Relaxed structures: Pnma SrCaSi(100) on F-43m ZnTe(110)

3 cells of SrCaSi(100) on 5 of ZnTe(110), with [011] along [1-11]; the film is strained by +1.9% and −4.2% in the plane and +0.9% along its normal. The learned potential PET-MAD placed the film on the substrate, for up to three pairs of terminations. DFT then relaxed up to 6 Å on each side of the interface, with the rest of the substrate held and the rest of the film rigid, and the same atoms of each slab alone.

The interface (36 Ca, 36 Si, 36 Sr, 45 Te and 45 Zn atoms), relaxed in r2SCAN+rVV10:
198
Lattice="-8.606 6.0853 0 -4.303 -12.1707 0 0 0 56" pbc="T T F"
Te -6.458 -7.771 6.733
Te -10.761 -1.686 6.733
Te -6.458 -1.685 6.733
Te -2.155 -1.686 6.733
Te -6.458 4.4 6.733
Zn -8.611 -6.551 7.461
Zn -4.308 -6.551 7.461
Zn -8.611 -0.466 7.461
Zn -4.308 -0.466 7.461
Zn -8.611 5.62 7.461
Zn -6.456 -9.112 8.994
Zn -10.759 -3.026 8.994
Zn -6.456 -3.026 8.994
Zn -2.153 -3.026 8.994
Zn -6.456 3.059 8.994
Te -4.306 -10.643 9.098
Te -8.609 -4.557 9.098
Te -4.306 -4.557 9.098
Te -8.609 1.528 9.098
Te -4.306 1.528 9.098
Te -6.454 -7.624 11.202
Zn -8.605 -6.096 11.245
Zn -4.302 -6.096 11.245
Te -10.757 -1.538 11.202
Te -6.454 -1.538 11.202
Te -2.151 -1.538 11.202
Zn -8.605 -0.011 11.245
Zn -4.302 -0.011 11.245
Te -6.454 4.547 11.202
Zn -8.605 6.075 11.245
Te -4.303 -10.649 13.368
Zn -6.454 -9.128 13.368
Te -8.606 -4.564 13.368
Te -4.303 -4.564 13.368
Zn -10.757 -3.043 13.368
Zn -6.454 -3.043 13.368
Zn -2.151 -3.043 13.368
Te -8.606 1.521 13.368
Te -4.303 1.521 13.368
Zn -6.455 3.043 13.368
Te -6.454 -7.607 15.52
Zn -8.606 -6.085 15.52
Zn -4.303 -6.085 15.52
Te -10.757 -1.521 15.52
Te -6.455 -1.521 15.52
Te -2.151 -1.521 15.52
Zn -8.606 0 15.52
Zn -4.303 0 15.52
Zn 0 0 15.52
Te -6.455 4.564 15.52
Te -4.303 -10.649 17.671
Zn -6.454 -9.128 17.671
Te -8.606 -4.564 17.671
Te -4.303 -4.564 17.671
Zn -10.757 -3.043 17.671
Zn -6.454 -3.043 17.671
Zn -2.151 -3.043 17.671
Te -8.606 1.521 17.671
Te -4.303 1.521 17.671
Zn -6.455 3.043 17.671
Te -10.788 -7.487 19.717
Te -6.475 -7.494 19.734
Te -10.758 -1.473 19.797
Te -6.431 -1.502 19.807
Te -2.135 -1.488 19.789
Zn -4.342 -12.055 19.935
Zn -8.628 -5.992 19.899
Zn -4.291 -6.019 19.886
Zn -8.582 0.021 19.87
Zn -4.285 0.022 19.858
Zn -6.507 3.006 21.658
Zn -6.492 -8.945 21.844
Zn -2.175 -3.207 21.75
Zn -6.335 -3.1 21.868
Zn -10.854 -2.828 22.019
Te -4.319 1.572 22.015
Te -4.381 -10.532 22.146
Te -4.283 -4.689 22.148
Te -8.647 -4.428 22.054
Te -8.579 1.46 22.088
Te -10.698 -7.492 23.761
Te -2.031 -1.659 23.904
Te -6.504 -7.487 24.106
Te -6.24 -1.662 24.131
Te -10.582 -1.413 24.256
Zn -8.513 -5.678 24.417
Sr -2.571 1.483 24.794
Sr -6.623 1.432 24.919
Sr -11.393 -4.472 25.206
Ca -5.809 -4.597 25.439
Zn -8.532 4.581 25.375
Zn -4.25 -7.592 25.591
Zn -3.991 -1.983 25.558
Ca -1.885 -4.513 25.683
Zn -8.069 -2.063 26.038
Ca -9.674 -7.485 26.571
Si -8.55 -4.624 26.706
Si -8.448 0.034 27.426
Si -4.284 2.072 27.422
Si -4.116 -3.245 27.464
Si -8.288 5.359 27.482
Si -4.348 -8.044 27.817
Ca -5.546 -0.499 27.95
Ca -10.1 -2.323 28.009
Ca -5.685 -10.542 28.199
Sr -7.148 -7.224 28.991
Sr -7.371 2.709 28.956
Sr -3.002 -5.403 29.2
Sr -6.714 -3.423 29.419
Sr -2.308 -1.49 29.411
Sr -10.971 -5.398 29.614
Ca -8.339 -0.282 30.511
Ca -4.121 1.775 30.459
Ca -4.099 -8.401 30.646
Si -5.467 -10.913 31.185
Si -9.77 -2.799 31.185
Si -5.467 -0.771 31.185
Si -9.769 -7.872 31.464
Si -5.466 -5.843 31.464
Si -9.769 2.271 31.464
Ca -8.366 -5.362 32.161
Ca -4.063 -3.334 32.161
Ca -8.366 4.78 32.161
Sr -6.658 -8.551 33.178
Sr -2.355 -6.522 33.178
Sr -6.658 1.591 33.178
Sr -11.592 -4.353 33.54
Sr -7.289 -2.325 33.54
Sr -2.986 -0.296 33.54
Ca -9.881 -7.542 34.557
Ca -5.578 -5.514 34.557
Ca -1.275 -3.485 34.557
Si -8.481 -5.032 35.254
Si -4.178 -3.004 35.254
Si -8.481 5.11 35.254
Si -4.18 -8.074 35.531
Si -8.483 0.039 35.531
Si -4.18 2.068 35.531
Ca -5.582 -10.585 36.227
Ca -9.885 -2.471 36.227
Ca -5.582 -0.443 36.227
Sr -7.289 -7.396 37.246
Sr -2.986 -5.367 37.246
Sr -7.289 2.747 37.246
Sr -10.96 -5.507 37.606
Sr -6.657 -3.479 37.606
Sr -2.354 -1.45 37.606
Ca -4.066 -8.405 38.624
Ca -8.369 -0.291 38.624
Ca -4.066 1.737 38.624
Si -5.467 -10.913 39.321
Si -9.77 -2.799 39.321
Si -5.467 -0.771 39.321
Si -9.769 -7.872 39.601
Si -5.466 -5.843 39.601
Si -9.769 2.271 39.601
Ca -8.366 -5.362 40.298
Ca -4.063 -3.334 40.298
Ca -8.366 4.78 40.298
Sr -6.658 -8.551 41.315
Sr -2.355 -6.522 41.315
Sr -6.658 1.591 41.315
Sr -11.592 -4.353 41.677
Sr -7.289 -2.325 41.677
Sr -2.986 -0.296 41.677
Ca -9.881 -7.542 42.694
Ca -5.578 -5.514 42.694
Ca -1.275 -3.485 42.694
Si -8.481 -5.032 43.391
Si -4.178 -3.004 43.391
Si -8.481 5.11 43.391
Si -4.18 -8.074 43.668
Si -8.483 0.039 43.668
Si -4.18 2.068 43.668
Ca -5.585 -10.58 44.32
Ca -9.888 -2.467 44.32
Ca -5.585 -0.438 44.32
Sr -7.28 -7.408 45.392
Sr -2.977 -5.38 45.392
Sr -7.28 2.734 45.392
Sr -10.941 -5.52 45.771
Sr -6.638 -3.492 45.771
Sr -2.335 -1.464 45.771
Ca -4.023 -8.523 46.727
Ca -8.326 -0.409 46.727
Ca -4.023 1.62 46.727
Si -5.49 -10.94 47.336
Si -9.793 -2.826 47.336
Si -5.49 -0.798 47.336
Si -9.682 -7.896 47.885
Si -5.379 -5.868 47.885
Si -9.682 2.246 47.885
Ca -8.422 -5.161 48.546
Ca -4.119 -3.133 48.546
Ca -8.422 4.981 48.546
Sr -6.689 -8.501 49.156
Sr -2.386 -6.473 49.156
Sr -6.689 1.641 49.156

The strained slab of Pnma SrCaSi(100) alone (36 Ca, 36 Si and 36 Sr atoms), relaxed in r2SCAN+rVV10:
108
Lattice="-8.606 6.0853 0 -4.303 -12.1707 0 0 0 38.4" pbc="T T F"
Sr -11.567 -4.005 7.467
Sr -7.264 -1.977 7.467
Sr -2.961 0.051 7.467
Ca -9.842 -7.355 8.045
Ca -5.539 -5.327 8.045
Ca -1.236 -3.299 8.045
Si -8.588 -4.604 8.741
Si -4.285 -2.575 8.741
Si -8.588 5.538 8.74
Si -4.174 -7.649 9.286
Si -8.477 0.464 9.286
Si -4.174 2.493 9.286
Ca -5.648 -10.061 9.878
Ca -9.951 -1.948 9.878
Ca -5.647 0.08 9.879
Sr -7.335 -6.97 10.821
Sr -3.032 -4.941 10.821
Sr -7.334 3.173 10.82
Sr -10.992 -5.09 11.248
Sr -6.689 -3.062 11.248
Sr -2.386 -1.033 11.248
Ca -4.091 -7.989 12.281
Ca -8.394 0.125 12.281
Ca -4.091 2.153 12.281
Si -5.486 -10.518 12.958
Si -9.789 -2.404 12.958
Si -5.486 -0.375 12.958
Si -9.788 -7.476 13.237
Si -5.485 -5.448 13.237
Si -9.788 2.666 13.237
Ca -8.385 -4.967 13.934
Ca -4.082 -2.939 13.934
Ca -8.385 5.175 13.934
Sr -6.677 -8.155 14.951
Sr -2.374 -6.127 14.951
Sr -6.677 1.987 14.951
Sr -11.611 -3.958 15.313
Sr -7.308 -1.929 15.313
Sr -3.005 0.099 15.313
Ca -9.9 -7.147 16.33
Ca -5.597 -5.119 16.33
Ca -1.294 -3.09 16.33
Si -8.499 -4.637 17.027
Si -4.196 -2.608 17.027
Si -8.499 5.505 17.027
Si -4.199 -7.679 17.304
Si -8.502 0.435 17.304
Si -4.199 2.463 17.304
Ca -5.601 -10.19 18
Ca -9.904 -2.076 18
Ca -5.601 -0.048 18
Sr -7.307 -7 19.019
Sr -3.005 -4.972 19.019
Sr -7.307 3.142 19.019
Sr -10.978 -5.112 19.379
Sr -6.675 -3.083 19.379
Sr -2.372 -1.055 19.379
Ca -4.085 -8.01 20.397
Ca -8.388 0.104 20.397
Ca -4.085 2.132 20.397
Si -5.486 -10.518 21.094
Si -9.789 -2.404 21.094
Si -5.486 -0.375 21.094
Si -9.788 -7.476 21.374
Si -5.485 -5.448 21.374
Si -9.788 2.666 21.374
Ca -8.385 -4.967 22.07
Ca -4.082 -2.939 22.07
Ca -8.385 5.175 22.07
Sr -6.677 -8.155 23.088
Sr -2.374 -6.127 23.088
Sr -6.677 1.987 23.088
Sr -11.611 -3.958 23.45
Sr -7.308 -1.929 23.45
Sr -3.005 0.099 23.45
Ca -9.9 -7.147 24.467
Ca -5.597 -5.119 24.467
Ca -1.294 -3.09 24.467
Si -8.499 -4.637 25.164
Si -4.196 -2.608 25.164
Si -8.499 5.505 25.164
Si -4.199 -7.679 25.441
Si -8.502 0.435 25.441
Si -4.199 2.463 25.441
Ca -5.603 -10.185 26.093
Ca -9.906 -2.071 26.093
Ca -5.603 -0.043 26.093
Sr -7.299 -7.013 27.165
Sr -2.996 -4.985 27.165
Sr -7.299 3.129 27.165
Sr -10.959 -5.125 27.544
Sr -6.656 -3.097 27.544
Sr -2.353 -1.068 27.544
Ca -4.042 -8.127 28.499
Ca -8.345 -0.014 28.499
Ca -4.042 2.015 28.499
Si -5.509 -10.545 29.109
Si -9.812 -2.431 29.109
Si -5.509 -0.402 29.109
Si -9.701 -7.501 29.658
Si -5.398 -5.473 29.658
Si -9.701 2.641 29.658
Ca -8.441 -4.766 30.319
Ca -4.138 -2.738 30.319
Ca -8.441 5.376 30.319
Sr -6.707 -8.106 30.929
Sr -2.404 -6.077 30.929
Sr -6.707 2.036 30.929
